Relaxed structures: FeSb with Zn on 5 of 10 Fe sites and In on 3 of 10 Sb sites

The cell and atoms relaxed within their starting symmetry. The learned potential PET-MAD chose the sites of any additives.

The crystal (Fe5In3Sb7Zn5), relaxed in r2SCAN:
20
Lattice="6.7097 -0.0051 0.1286 -0.0056 7.4258 -0.0015 -0.0061 -3.7145 8.2313" pbc="T T T"
In 5.856 4.943 0.82
Sb 2.119 6.133 0.983
Zn 4.677 -0.049 1.701
Fe 1.366 3.63 1.67
Sb 0.43 1.24 2.359
Sb 3.556 2.526 2.742
Fe 2.636 0.055 3.242
Zn 6.077 3.766 3.429
In 1.836 4.957 4.038
Sb 4.79 -1.2 4.305
Zn 0.689 -0.019 4.922
Fe 4.091 3.76 5.081
In 3.152 1.233 5.696
Sb 6.195 2.408 6.05
Zn 2.002 3.686 6.59
Fe 5.38 -0.094 6.669
Sb 4.495 -2.49 7.42
Sb 0.884 -1.216 7.525
Fe 0.004 -3.653 8.216
Zn 3.388 0.02 8.293
